Relaxed structures from a DFT study of these cases:
- an O vacancy near the interface of amorphous HfO2 on amorphous In3GaZn2O8
- an O vacancy with added N near the interface of amorphous HfO2 on amorphous In3GaZn2O8

They can include metastable forms and reference structures, such as a clean host or a free molecule. Learned potentials proposed many of the starting structures, and made any amorphous part.

A periodic cell (Ga10Hf40In30NO159Zn20, charge -1), relaxed in r2SCAN:
260
Lattice="11 0 0 0 11 0 0 0 26.6804" pbc="T T T"
O 4.344 5.742 0.32
In 1.721 9.252 0.251
O 5.052 0.022 0.512
Ga 0.84 4.086 0.739
O 3.469 8.264 0.719
In 9.624 1.839 0.947
O 10.508 5.397 0.91
Zn 5.057 1.887 1.078
O 0.399 7.791 1.121
O 7.003 5.305 1.423
Zn 6.9 7.393 1.414
O 7.409 9.658 1.469
O 8.847 7.344 1.577
In 9.604 9.393 1.785
O 0.581 2.616 1.913
In 4.859 9.512 1.946
O 0.692 10.22 1.891
In 1.878 0.958 1.972
O 1.938 5.058 1.977
In 3.652 6.511 2.098
Zn 7.211 0.43 2.251
In 8.88 5.269 2.34
O 3.563 2.167 2.415
Ga 0.725 6.459 2.4
O 9.223 0.411 2.475
O 6.422 2.286 2.501
Zn 5.92 4.128 2.453
O 9.136 3.203 2.761
O 5.379 7.614 2.751
O 3.12 10.415 2.923
Zn 3.021 3.806 3.295
O 2.108 7.347 3.285
O 4.593 5.028 3.461
O 5.779 10.721 3.525
O 10.499 5.932 3.663
In 1.522 9.256 3.691
Zn 4.232 0.859 3.828
O 10.249 9.094 3.88
Zn 7.737 2.443 3.971
In 10.986 3.387 3.986
O 7.878 5.631 4.235
O 0.675 1.281 4.259
In 9.929 0.131 4.514
In 5.757 6.594 4.66
In 9.227 7.383 4.671
O 1.847 3.963 4.783
O 7.993 0.707 4.949
O 7.272 8.113 4.86
In 6.627 9.962 5.313
O 3.48 1.354 5.476
O 9.779 3.67 5.636
O 7.035 3.11 5.68
O 3.821 6.93 5.66
O 1.826 9.316 5.744
Ga 8.072 4.663 5.858
In 1.522 1.161 6.227
In 2.591 5.286 6.218
O 4.725 9.726 6.308
O 6.303 5.532 6.363
O 10.638 0.05 6.515
Ga 3.335 8.487 6.51
O 9.886 7.949 6.551
Ga 4.239 0.425 6.897
Zn 5.48 3.608 6.877
In 7.608 1.444 6.977
Zn 0.307 9.183 6.981
O 7.439 10.366 7.2
O 5.543 1.589 7.405
O 8.807 5.33 7.444
O 3.808 4.263 7.5
O 0.991 5.556 7.464
In 10.563 3.994 7.671
O 2.708 0.3 7.88
O 0.842 2.273 7.91
Ga 9.13 7.069 7.942
O 9.066 2.349 8.082
Zn 6.341 6.079 8.179
O 2.812 8.11 8.238
In 10.298 0.595 8.564
O 7.519 7.574 8.737
O 6.314 4.094 8.794
O 0.476 9.779 8.853
Zn 1.452 6.742 8.977
In 7.008 9.691 9.095
O 10.394 7.041 9.288
Zn 5.4 1.325 9.424
Zn 2.103 1.956 9.359
In 2.619 9.8 9.517
In 4.291 4.478 9.565
O 4.95 10.393 9.574
O 7.272 1.211 9.677
O 9.037 10.046 9.726
In 8.001 3.392 9.763
O 10.041 4.258 9.795
O 5.26 6.443 9.828
O 3.963 2.454 9.865
O 2.631 5.674 10.226
Ga 10.495 8.817 10.263
O 10.422 1.228 10.514
O 2.298 0.466 10.725
O 1.321 8.05 10.696
Ga 9.789 5.923 10.789
In 7.008 7.072 11.003
In 3.76 7.196 11.137
In 8.516 0.59 11.242
O 1.639 2.976 11.187
O 7.997 5.264 11.153
O 6.619 9.099 11.153
O 9.151 7.679 11.348
In 10.587 3.061 11.606
O 3.533 9.167 11.582
Ga 5.133 10.143 11.558
Zn 0.756 0.409 11.847
O 8.472 2.708 11.757
In 3.551 1.937 11.92
O 4.048 4.103 12.043
In 2.018 4.811 12.11
O 10.796 9.717 12.07
O 5.42 0.905 12.205
O 10.892 5.28 12.162
O 5.422 6.766 12.548
In 1.345 8.372 12.784
Zn 8.104 4.208 12.978
O 8.05 10.72 13.023
In 9.133 8.821 13.127
O 10.806 1.527 13.15
Ga 4.997 5.091 13.241
O 2.621 6.626 13.155
O 2.594 1.01 13.552
O 5.187 9.874 13.664
O 6.357 4.018 13.758
O 10.723 7.559 13.884
O 1.22 3.948 13.956
Zn 5.859 8.071 13.986
Hf 6.362 0.424 14.216
O 7.708 7.836 14.158
Zn 3.368 10.391 14.335
Hf 10.961 5.634 14.396
N 9.112 4.776 14.484
Zn 9.787 0.72 14.681
Hf 1.181 2.059 14.686
O 2.251 8.776 14.677
O 4.309 5.292 14.966
O 5.183 1.904 15.09
Hf 3.158 6.992 15.335
O 8.083 0.449 15.387
Zn 8.256 6.469 15.36
O 0.493 10.943 15.36
O 10.433 2.409 15.67
O 4.904 7.98 15.677
Hf 5.817 3.882 15.752
O 1.54 5.915 15.858
O 2.456 2.373 16.229
O 5.875 10.757 16.183
O 3.123 10.725 16.286
O 7.484 2.816 16.387
Hf 9.28 3.884 16.4
O 6.832 5.484 16.395
O 10.081 5.999 16.364
Hf 1.366 9.743 16.658
Hf 4.354 1.191 16.856
O 7.654 7.91 17.051
Hf 5.858 8.92 17.195
Hf 7.803 0.923 17.316
O 4.66 3.392 17.335
O 2.551 7.853 17.308
O 10.854 8.324 17.377
O 0.152 4.077 17.613
O 9.503 10.679 17.636
Hf 0.662 6.428 17.655
Hf 2.025 3.307 17.919
O 8.613 4.64 18.207
O 5.961 1.28 18.323
O 9.234 2.048 18.291
Hf 7.09 6.029 18.329
Hf 9.058 8.792 18.285
O 5.314 7.404 18.438
O 4.513 9.916 18.527
O 7.253 10.034 18.519
O 1.306 10.671 18.473
O 3.374 1.875 18.679
O 2.208 5.166 18.739
O 0.907 2.118 19.146
Hf 10.485 0.546 19.233
O 5.972 4.835 19.346
Hf 3.592 8.158 19.313
Hf 5.248 3.015 19.426
Hf 10.044 3.668 19.422
O 10.688 5.862 19.507
O 8.368 7.198 19.487
O 1.475 7.715 19.737
O 10.018 9.482 19.982
Hf 5.925 10.714 20.029
Hf 2.51 0.664 20.08
O 6.827 2.454 20.51
Hf 1.53 5.776 20.629
O 4.53 1.041 20.731
O 9.83 1.934 20.723
O 8.722 4.504 20.735
O 3.624 6.613 20.654
O 2.733 9.694 20.721
O 5.126 9.07 20.934
O 0.65 0.173 21.011
O 0.489 3.989 21.041
O 4.277 3.695 21.125
Hf 9.302 6.352 21.12
Hf 0.706 9.069 21.176
O 7.367 10.691 21.381
O 2.309 1.92 21.712
O 0.099 6.982 21.89
Hf 7.495 3.49 21.994
Hf 0.329 2.146 22.067
O 8.036 7.617 22.09
Hf 4.399 5.499 22.183
O 6.411 5.208 22.377
O 2.265 5.636 22.53
Hf 4.154 2.152 22.634
Hf 3.917 9.134 22.566
Hf 8.209 9.533 22.653
O 1.966 8.564 22.816
O 10.221 9.407 22.794
O 4.19 0.033 23.113
O 8.852 5.364 23.088
O 6.191 2.366 23.26
O 8.893 2.612 23.288
O 4.803 7.366 23.276
O 4.041 4.062 23.609
O 0.613 0.67 23.726
O 0.435 3.248 23.811
Hf 7.259 6.592 23.791
Hf 1.351 6.869 23.808
O 7.269 8.654 24.26
O 8.611 10.921 24.257
Hf 9.728 4.204 24.535
O 3.217 1.846 24.554
Hf 7.523 1.712 24.68
Hf 10.508 10.253 24.681
O 6.131 0.191 24.922
O 10.932 5.91 24.9
O 3.74 9.201 24.858
O 5.762 5.791 24.996
O 2.801 6.303 25.048
Hf 4.123 0.123 25.25
O 0.58 8.505 25.235
Hf 1.175 1.898 25.263
O 8.057 3.509 25.508
O 8.399 6.28 25.493
Hf 3.866 4.314 25.578
Hf 4.485 7.381 25.575
Hf 7.282 9.89 26.065
O 10.837 0.575 26.197
O 10.608 3.13 26.199
O 9.289 9.152 26.216
O 5.301 3.148 26.341
O 2.177 3.511 26.281
Zn 6.765 4.692 26.299
Hf 10.031 7.114 26.346
O 2.379 0.314 26.501
O 7.923 0.963 26.648
O 6.035 8.296 26.554

A periodic cell (Ga10Hf40In30NO159Zn20, net moment 1 μB), relaxed in r2SCAN:
260
Lattice="11 0 0 0 11 0 0 0 26.6804" pbc="T T T"
O 4.345 5.744 0.325
In 1.721 9.255 0.262
O 5.064 0.013 0.508
Ga 0.836 4.088 0.74
O 3.471 8.265 0.721
In 9.622 1.841 0.95
O 10.505 5.398 0.909
Zn 5.065 1.879 1.077
O 0.399 7.791 1.124
O 7 5.302 1.425
Zn 6.9 7.392 1.42
O 7.411 9.661 1.476
O 8.848 7.345 1.58
In 9.608 9.393 1.791
O 0.579 2.618 1.91
O 0.694 10.219 1.899
In 1.875 0.959 1.983
O 1.938 5.056 1.978
In 4.859 9.51 1.954
In 3.654 6.509 2.106
Zn 7.215 0.423 2.276
In 8.879 5.267 2.338
O 3.566 2.165 2.409
Ga 0.727 6.459 2.403
O 9.228 0.411 2.476
O 6.42 2.277 2.506
Zn 5.921 4.122 2.455
O 9.136 3.201 2.759
O 5.381 7.612 2.755
O 3.123 10.414 2.927
Zn 3.021 3.802 3.29
O 2.11 7.344 3.29
O 4.594 5.023 3.464
O 5.779 10.713 3.535
O 10.502 5.922 3.664
In 1.531 9.253 3.702
Zn 4.24 0.864 3.821
O 10.256 9.09 3.885
Zn 7.743 2.439 3.967
In 10.985 3.391 3.98
O 7.882 5.624 4.234
O 0.681 1.28 4.253
In 9.937 0.129 4.512
In 5.763 6.584 4.658
In 9.232 7.377 4.67
O 1.85 3.943 4.786
O 7.998 0.695 4.942
O 7.276 8.101 4.869
In 6.631 9.949 5.317
O 3.486 1.356 5.471
O 9.78 3.658 5.636
O 7.04 3.1 5.676
O 3.832 6.916 5.67
O 1.841 9.296 5.757
Ga 8.076 4.655 5.853
In 1.528 1.184 6.22
In 2.602 5.269 6.209
O 4.733 9.718 6.32
O 6.306 5.515 6.359
O 10.653 0.051 6.513
Ga 3.35 8.472 6.521
O 9.891 7.946 6.55
Ga 4.242 0.422 6.884
Zn 5.484 3.595 6.862
In 7.615 1.433 6.961
Zn 0.31 9.183 6.97
O 7.45 10.357 7.202
O 5.551 1.576 7.406
O 8.811 5.326 7.442
O 3.81 4.235 7.494
O 1 5.543 7.454
In 10.564 3.989 7.663
O 2.717 0.314 7.881
O 0.842 2.272 7.914
Ga 9.139 7.065 7.939
O 9.066 2.333 8.081
Zn 6.363 6.07 8.166
O 2.849 8.098 8.265
In 10.304 0.586 8.558
O 7.531 7.565 8.746
O 6.326 4.083 8.79
O 0.491 9.767 8.852
Zn 1.458 6.731 8.954
In 7.019 9.684 9.095
O 10.412 7.031 9.281
Zn 5.401 1.305 9.414
Zn 2.117 1.955 9.351
In 4.311 4.462 9.548
In 2.629 9.815 9.502
O 4.951 10.373 9.594
O 7.271 1.183 9.69
In 8.004 3.361 9.749
O 9.049 10.031 9.726
O 10.033 4.248 9.793
O 5.271 6.436 9.807
O 3.978 2.444 9.876
O 2.646 5.653 10.209
Ga 10.509 8.803 10.249
O 10.42 1.214 10.512
O 2.306 0.461 10.729
O 1.357 8.023 10.695
Ga 9.794 5.912 10.778
In 6.999 7.066 11.005
In 3.745 7.227 11.038
In 8.52 0.565 11.246
O 1.64 2.962 11.176
O 7.991 5.261 11.156
O 6.638 9.097 11.168
O 9.16 7.663 11.326
In 10.59 3.047 11.593
O 3.536 9.163 11.623
Ga 5.142 10.133 11.569
Zn 0.753 0.395 11.832
O 8.471 2.693 11.755
In 3.557 1.925 11.922
O 4.049 4.083 12.064
In 2.03 4.797 12.079
O 10.809 9.694 12.057
O 5.432 0.895 12.225
O 10.899 5.262 12.153
O 5.348 6.779 12.522
In 1.356 8.363 12.781
Zn 8.055 4.226 12.912
O 8.081 10.699 13.047
O 10.814 1.515 13.146
In 9.132 8.794 13.097
Ga 4.962 5.114 13.248
O 2.515 6.572 13.24
O 2.614 0.994 13.562
O 5.217 9.863 13.681
O 6.365 4.092 13.771
O 1.249 3.922 13.944
O 10.712 7.535 13.878
O 7.71 7.679 14.042
Zn 5.856 8.044 13.976
Hf 6.363 0.435 14.218
Zn 3.388 10.37 14.335
N 9.246 4.5 14.388
Hf 0.047 5.62 14.367
Zn 9.776 0.714 14.665
Hf 1.192 2.032 14.676
O 2.245 8.779 14.682
O 4.313 5.309 14.993
O 5.197 1.938 15.086
O 8.076 0.461 15.398
Hf 3.138 6.992 15.351
O 0.479 10.942 15.368
Zn 8.284 6.74 15.565
O 10.434 2.414 15.658
O 4.896 7.987 15.672
Hf 5.825 3.907 15.755
O 1.506 5.904 15.879
O 2.454 2.387 16.226
O 9.982 5.962 16.206
O 5.858 10.78 16.183
O 3.114 10.736 16.286
O 7.469 2.817 16.407
Hf 9.271 3.851 16.448
O 6.941 5.473 16.368
Hf 1.366 9.749 16.661
Hf 4.34 1.223 16.845
O 7.645 7.966 17.036
Hf 5.81 8.952 17.2
Hf 7.784 0.934 17.324
O 4.652 3.423 17.332
O 2.506 7.845 17.299
O 10.799 8.299 17.372
O 0.143 4.137 17.597
Hf 0.658 6.443 17.68
O 9.48 10.703 17.66
Hf 2.027 3.338 17.907
O 9.246 2.099 18.248
O 8.63 4.684 18.223
O 5.938 1.287 18.319
Hf 7.079 6.034 18.339
Hf 9.041 8.827 18.334
O 5.305 7.406 18.427
O 4.488 9.919 18.526
O 7.225 10.039 18.525
O 1.291 10.686 18.466
O 3.362 1.9 18.675
O 2.192 5.202 18.731
O 0.896 2.155 19.117
Hf 10.488 0.582 19.225
O 5.976 4.834 19.338
Hf 5.237 3.017 19.434
Hf 10.052 3.697 19.438
Hf 3.595 8.162 19.355
O 10.679 5.886 19.511
O 8.342 7.21 19.488
O 1.475 7.728 19.732
O 10.012 9.5 19.996
Hf 5.905 10.717 20.039
Hf 2.503 0.682 20.082
O 6.826 2.455 20.499
Hf 1.526 5.791 20.65
O 4.517 1.052 20.727
O 9.827 1.956 20.706
O 8.72 4.515 20.741
O 3.619 6.606 20.664
O 2.718 9.713 20.727
O 5.093 9.058 20.915
O 0.64 0.195 21.002
O 0.491 4.004 21.04
O 4.281 3.704 21.131
Hf 9.291 6.366 21.14
Hf 0.702 9.086 21.19
O 7.339 10.684 21.388
O 2.298 1.935 21.71
O 0.099 6.993 21.886
Hf 7.487 3.492 21.992
Hf 0.317 2.152 22.081
O 8.026 7.63 22.092
Hf 4.398 5.504 22.209
O 6.411 5.214 22.379
O 2.259 5.646 22.542
Hf 4.148 2.159 22.644
Hf 3.908 9.14 22.584
Hf 8.205 9.543 22.666
O 1.962 8.572 22.819
O 10.221 9.414 22.795
O 4.19 0.039 23.11
O 8.857 5.385 23.088
O 6.187 2.368 23.251
O 8.896 2.622 23.275
O 4.805 7.374 23.276
O 4.035 4.063 23.618
O 0.605 0.68 23.724
O 0.437 3.258 23.813
Hf 7.256 6.6 23.802
Hf 1.349 6.878 23.829
O 7.27 8.662 24.266
O 8.615 10.932 24.255
Hf 9.726 4.212 24.538
O 3.212 1.846 24.553
Hf 7.522 1.715 24.679
Hf 10.507 10.258 24.691
O 6.131 0.197 24.918
O 10.929 5.916 24.905
O 3.744 9.205 24.856
O 5.756 5.795 24.996
O 2.801 6.311 25.055
O 0.582 8.511 25.239
Hf 4.124 0.126 25.255
Hf 1.175 1.901 25.268
O 8.05 3.517 25.493
O 8.396 6.28 25.497
Hf 3.866 4.316 25.591
Hf 4.486 7.386 25.588
Hf 7.277 9.901 26.078
O 10.842 0.576 26.201
O 10.602 3.131 26.196
O 9.286 9.158 26.218
O 5.3 3.145 26.342
O 2.174 3.515 26.281
Zn 6.763 4.694 26.301
Hf 10.025 7.119 26.353
O 2.382 0.316 26.505
O 7.925 0.97 26.641
O 6.039 8.295 26.558

A periodic cell (Ga10Hf40In30NO159Zn20, charge +1), relaxed in r2SCAN:
260
Lattice="11 0 0 0 11 0 0 0 26.6804" pbc="T T T"
O 4.369 5.728 0.344
In 1.734 9.245 0.289
O 5.084 10.984 0.518
Ga 0.837 4.071 0.747
O 3.485 8.248 0.739
O 10.512 5.383 0.916
In 9.623 1.823 0.952
Zn 5.074 1.853 1.086
O 0.412 7.77 1.133
O 7.003 5.278 1.427
Zn 6.907 7.371 1.438
O 7.434 9.652 1.49
O 8.857 7.33 1.585
In 9.629 9.38 1.805
O 0.575 2.604 1.91
O 0.714 10.192 1.93
In 1.869 0.944 2.027
O 1.943 5.03 1.998
In 4.865 9.492 1.977
In 3.664 6.487 2.121
Zn 7.231 0.395 2.317
In 8.883 5.254 2.335
O 3.568 2.149 2.411
Ga 0.74 6.442 2.414
O 9.246 0.399 2.484
O 6.417 2.251 2.519
Zn 5.927 4.103 2.473
O 9.136 3.19 2.753
O 5.392 7.593 2.773
O 3.136 10.396 2.961
Zn 3.026 3.777 3.313
O 2.124 7.316 3.311
O 4.595 5.004 3.484
O 5.795 10.685 3.562
O 10.515 5.893 3.671
Zn 4.274 0.863 3.814
In 1.564 9.225 3.753
O 10.283 9.077 3.9
Zn 7.761 2.419 3.96
In 10.981 3.401 3.968
O 0.703 1.281 4.237
O 7.888 5.626 4.223
In 9.967 0.121 4.521
In 5.771 6.575 4.672
In 9.246 7.366 4.675
O 1.853 3.879 4.827
O 8.023 0.677 4.944
O 7.287 8.085 4.904
In 6.653 9.936 5.351
O 3.517 1.377 5.455
O 9.777 3.644 5.634
O 7.045 3.089 5.651
O 3.858 6.895 5.736
Ga 8.076 4.648 5.833
O 1.877 9.2 5.817
In 1.55 1.318 6.201
In 2.609 5.248 6.218
O 6.31 5.482 6.353
O 4.751 9.716 6.363
O 10.709 0.092 6.518
O 9.899 7.99 6.538
Ga 3.4 8.445 6.599
Zn 5.486 3.586 6.835
Ga 4.253 0.436 6.869
In 7.634 1.448 6.946
Zn 0.316 9.219 6.968
O 7.476 10.378 7.227
O 5.571 1.575 7.404
O 8.814 5.37 7.4
O 0.992 5.566 7.433
O 3.807 4.189 7.49
In 10.536 4.017 7.661
O 2.711 0.376 7.845
O 0.841 2.332 7.918
Ga 9.133 7.111 7.914
O 9.064 2.339 8.093
Zn 6.458 6.047 8.156
O 2.966 8.105 8.408
In 10.312 0.606 8.561
O 7.542 7.592 8.733
O 6.363 4.063 8.776
O 0.509 9.772 8.866
Zn 1.392 6.708 8.957
In 7.034 9.679 9.107
O 10.394 7.047 9.262
Zn 5.422 1.329 9.403
Zn 2.11 2.057 9.354
In 4.365 4.454 9.528
In 2.622 9.951 9.455
O 4.937 10.408 9.584
O 9.059 10.06 9.738
O 7.278 1.222 9.761
In 8.003 3.345 9.796
O 9.998 4.271 9.789
O 5.345 6.409 9.765
O 3.989 2.454 9.877
O 2.683 5.647 10.138
Ga 10.505 8.81 10.257
O 10.418 1.251 10.515
In 3.732 7.387 10.625
O 2.283 0.533 10.724
O 1.322 7.933 10.716
Ga 9.764 5.938 10.758
In 6.958 7.072 11.123
O 6.576 9.097 11.148
O 1.638 3.014 11.156
O 7.976 5.283 11.2
In 8.547 0.586 11.284
O 9.148 7.685 11.307
In 10.602 3.074 11.601
O 3.488 9.185 11.572
Ga 5.102 10.167 11.551
Zn 0.743 0.406 11.841
O 8.494 2.735 11.839
In 3.55 1.946 11.92
In 2.071 4.854 12.009
O 10.812 9.705 12.035
O 4.058 4.068 12.07
O 10.904 5.278 12.11
O 5.427 0.92 12.227
O 5.111 6.814 12.445
In 1.36 8.375 12.769
Zn 8.081 4.304 12.969
O 8.053 10.668 13.049
In 9.102 8.784 13.095
O 10.794 1.518 13.163
Ga 4.922 5.153 13.232
O 2.191 6.467 13.424
O 2.591 0.983 13.539
O 5.151 9.904 13.666
O 6.395 4.277 13.836
O 7.519 7.607 13.762
O 1.287 3.903 13.911
O 10.659 7.603 13.882
Zn 5.66 8.07 13.867
Hf 6.34 0.446 14.201
Hf 0.15 5.681 14.244
Zn 3.34 10.381 14.333
N 9.396 4.504 14.452
Hf 1.201 2.062 14.64
Zn 9.804 0.646 14.7
O 2.273 8.75 14.678
O 4.198 5.274 14.969
O 5.174 1.946 15.079
O 0.452 10.794 15.323
O 8.059 0.509 15.379
Zn 7.766 6.766 15.42
Hf 3.073 6.96 15.38
O 9.415 5.658 15.501
O 4.864 7.957 15.657
O 10.53 2.261 15.764
Hf 5.736 3.914 15.775
O 1.321 6.016 15.955
O 2.47 2.363 16.208
O 5.85 10.779 16.173
O 3.095 10.712 16.293
O 7.431 2.851 16.386
Hf 9.303 3.694 16.438
O 6.663 5.545 16.458
Hf 1.357 9.728 16.655
Hf 4.305 1.212 16.843
O 7.629 7.994 16.971
Hf 5.769 8.944 17.187
Hf 7.74 0.915 17.309
O 2.546 7.817 17.345
O 4.583 3.426 17.362
O 10.764 8.19 17.374
O 0.148 4.225 17.552
O 9.446 10.704 17.657
Hf 2.013 3.325 17.882
Hf 0.854 6.529 17.892
O 8.688 4.774 18.099
O 9.207 2.137 18.204
O 5.905 1.288 18.305
Hf 9.021 8.804 18.318
Hf 7.069 6.011 18.383
O 1.252 10.693 18.45
O 5.335 7.418 18.474
O 4.479 9.917 18.532
O 7.198 10.035 18.512
O 3.32 1.869 18.672
O 2.246 5.138 18.814
O 0.843 2.189 19.077
Hf 10.467 0.591 19.205
Hf 10.059 3.732 19.412
O 6.001 4.782 19.373
Hf 3.661 8.16 19.438
Hf 5.196 2.993 19.455
O 8.346 7.221 19.491
O 10.708 5.881 19.559
O 1.513 7.672 19.725
O 10.033 9.47 19.964
Hf 5.9 10.729 20.039
Hf 2.479 0.671 20.099
O 6.798 2.386 20.49
O 4.487 1.042 20.728
O 9.8 1.975 20.672
O 8.669 4.53 20.665
Hf 1.546 5.736 20.746
O 3.633 6.592 20.735
O 2.688 9.708 20.737
O 5.07 9.058 20.921
O 0.601 0.196 20.991
O 0.461 3.99 21.065
O 4.269 3.695 21.159
Hf 9.298 6.355 21.156
Hf 0.684 9.078 21.204
O 7.33 10.646 21.388
O 2.268 1.924 21.719
O 0.123 6.979 21.901
Hf 7.5 3.447 21.957
Hf 0.271 2.129 22.096
O 8.027 7.61 22.098
Hf 4.427 5.483 22.27
O 6.434 5.175 22.393
O 2.27 5.612 22.612
Hf 3.902 9.126 22.621
Hf 4.133 2.142 22.661
Hf 8.2 9.523 22.679
O 1.961 8.564 22.831
O 10.223 9.398 22.788
O 4.187 0.026 23.121
O 8.892 5.364 23.058
O 6.194 2.342 23.226
O 8.918 2.597 23.243
O 4.82 7.366 23.295
O 0.591 0.664 23.727
O 4.051 4.034 23.654
O 0.441 3.241 23.819
Hf 7.277 6.573 23.813
Hf 1.362 6.879 23.876
O 7.281 8.635 24.281
O 8.622 10.914 24.251
Hf 9.735 4.202 24.538
O 3.203 1.819 24.562
Hf 7.526 1.692 24.663
Hf 10.509 10.238 24.705
O 6.134 0.182 24.921
O 10.942 5.899 24.921
O 3.755 9.189 24.867
O 5.768 5.782 25.002
O 2.813 6.308 25.093
Hf 4.127 0.112 25.275
Hf 1.175 1.883 25.275
O 0.592 8.497 25.255
O 8.039 3.504 25.452
O 8.422 6.239 25.487
Hf 3.866 4.304 25.622
Hf 4.508 7.374 25.61
Hf 7.283 9.894 26.098
O 10.85 0.55 26.209
O 10.594 3.114 26.196
O 9.29 9.14 26.224
O 2.169 3.5 26.286
Zn 6.763 4.659 26.308
O 5.297 3.123 26.354
Hf 10.033 7.105 26.368
O 2.393 0.298 26.524
O 7.936 0.962 26.628
O 6.055 8.281 26.579
